Relaxed crystal structures

BiGaO3 (Cm), relaxed in PBEsol:
{"group": "Cm", "cell": {"a": 5.227, "b": 5.204, "c": 4.759, "beta": 87.58}, "sites": [["Bi", "2a", 0.945, 0, 0], ["Ga", "2a", 0.4832, 0, 0.5596], ["O", "2a", 0.5056, 0, 0.1751], ["O", "4b", 0.2335, 0.2518, 0.7016]]}

BiGaO3 (Pmc21), relaxed in r2SCAN:
{"group": "Pmc2_1", "cell": {"a": 3.447, "b": 5.052, "c": 7.624}, "sites": [["Bi", "2a", 0, 0.4246, 0.301], ["Ga", "2b", 0.5, 0.022, 0.0143], ["O", "2b", 0.5, 0.3848, 0.9611], ["O", "2b", 0.5, 0.1138, 0.2651], ["O", "2a", 0, 0.8518, 0.0273]]}

GaSbO3 (Pc), relaxed in r2SCAN:
{"group": "Pc", "cell": {"a": 5.253, "b": 5.018, "c": 5.621, "beta": 102.95}, "sites": [["Sb", "2a", 0.96, 0.1896, 0.65], ["Ga", "2a", 0.4599, 0.3026, 0.1012], ["O", "2a", 0.7451, 0.1069, 0.2535], ["O", "2a", 0.4147, 0.4136, 0.7853], ["O", "2a", 0.1692, 0.0732, 0.0067]]}

BiGaO3 (Pc), relaxed in r2SCAN:
{"group": "Pc", "cell": {"a": 5.35, "b": 5.058, "c": 5.849, "beta": 104.15}, "sites": [["Bi", "2a", 0.96, 0.1991, 0.645], ["Ga", "2a", 0.4505, 0.3037, 0.1028], ["O", "2a", 0.7558, 0.142, 0.2358], ["O", "2a", 0.3914, 0.4364, 0.799], ["O", "2a", 0.1823, 0.0643, 0.0028]]}

GaVO4 (I41md), relaxed in r2SCAN:
{"group": "I4_1md", "cell": {"a": 6.39, "c": 5.778}, "sites": [["Ga", "4a", 0, 0, 0], ["V", "4a", 0, 0, 0.491], ["O", "8b", 0, 0.1968, 0.2715], ["O", "8b", 0, 0.1938, 0.7398]]}
